Relaxed point defects in AgBaLuSe3 (Cmcm)

Each is one defect in a periodic cell, named by the atoms that it adds and removes. Nearby atoms may have rearranged, and its site needn't be the most stable one. Unless it was free, the lattice is the bulk crystal's, which may come from another functional.

One interstitial H atom (Ag8Ba8HLu8Se24, charge +1), loosely relaxed in r2SCAN:
49
Lattice="-6.3449 -7.0859 0 4.2299 0 10.6294 -10.5748 7.0859 0" pbc="T T T"
Lu -12.739 -0.005 0
Se -6.338 -1.79 0.386
Se -10.621 -1.929 0.486
Se -2.092 -1.895 0.495
Se -8.467 5.174 0.486
H -6.337 -3.28 0.563
Se -6.333 -5.963 2.65
Se -8.475 1.022 2.642
Ag -14.822 -0.473 2.654
Ag -10.601 -0.521 2.671
Ag -6.369 -0.544 2.689
Ag -2.083 -0.458 2.662
Se -4.248 1.028 2.656
Se -12.687 1.065 2.653
Ba -10.556 3.535 2.675
Ba -6.367 3.519 2.657
Ba -8.525 -3.579 2.816
Ba -4.156 -3.551 2.783
Se -6.346 -1.933 4.849
Se -2.091 -1.885 4.833
Se -8.466 5.186 4.824
Se -10.597 -1.925 4.852
Lu -12.692 -0.02 5.306
Lu -8.473 -0.016 5.324
Lu -4.236 -0.005 5.335
Lu 0.017 0.015 5.311
Se -4.222 -5.18 5.795
Se -10.566 1.886 5.773
Se -6.352 1.886 5.78
Se -2.123 1.895 5.818
Ba -2.093 -3.534 7.803
Ba -8.465 3.551 7.93
Ba -6.367 -3.559 7.975
Se -8.472 -1.084 7.977
Se -4.254 -1.093 7.981
Se 0.037 -1.043 7.978
Ag -10.567 0.501 7.972
Ag -6.356 0.478 7.956
Ag -2.124 0.452 7.972
Ag 2.158 0.504 7.981
Ba -4.234 3.528 7.965
Se -6.329 6.01 7.971
Se -4.143 -5.113 10.139
Se -10.581 1.933 10.142
Se -6.403 1.928 10.126
Se -2.116 1.737 10.218
Lu -12.639 -0.002 10.622
Lu -4.445 0.053 10.604
Lu 0.219 0.09 10.605

One interstitial H atom (Ag8Ba8HLu8Se24, charge -1), loosely relaxed in r2SCAN:
49
Lattice="-6.3449 -7.0859 0 4.2299 0 10.6294 -10.5748 7.0859 0" pbc="T T T"
Lu -12.7 0.04 0.021
Lu -8.48 0.025 0.013
Se -10.591 -1.866 0.498
Se -6.371 -1.884 0.474
Se -2.143 -1.886 0.457
Se -8.473 5.223 0.484
Se -6.363 -6.01 2.626
Ba -8.46 -3.53 2.64
Ag -2.136 -0.468 2.639
Se -4.243 1.086 2.646
Se -12.701 1.258 2.571
Ba -10.576 3.599 2.635
Ba -4.27 -3.506 2.65
Ag -6.377 -0.464 2.653
Ag -14.768 -0.449 2.678
Ag -10.615 -0.443 2.686
Se -8.477 1.102 2.655
Ba -6.346 3.561 2.75
H -12.708 -1.328 3.53
Se -6.326 -1.891 4.83
Se -2.174 -1.897 4.814
Se -10.359 -1.962 4.872
Se -8.707 5.123 4.876
Lu -12.703 -0.165 5.125
Lu -8.467 0.002 5.322
Lu -4.238 0.002 5.313
Lu -0.025 -0.003 5.312
Se -4.258 -5.223 5.763
Se -10.594 1.847 5.76
Se -6.333 1.917 5.804
Se -2.135 1.898 5.797
Ba -6.352 -3.556 7.944
Ba -2.135 -3.611 7.865
Ag -10.592 0.438 7.939
Ag 2.093 0.442 7.942
Ba -8.499 3.522 7.927
Se -6.368 5.965 7.915
Se -8.436 -1.062 8.001
Se -4.225 -1.101 7.979
Se -0.045 -1.096 7.99
Ag -6.308 0.482 7.969
Ag -2.132 0.49 7.978
Ba -4.222 3.563 7.964
Se -4.239 -5.188 10.104
Se -10.613 1.908 10.093
Se -6.336 1.928 10.123
Se -2.116 1.918 10.145
Lu -0.021 0.006 10.613
Lu -6.356 7.081 10.589
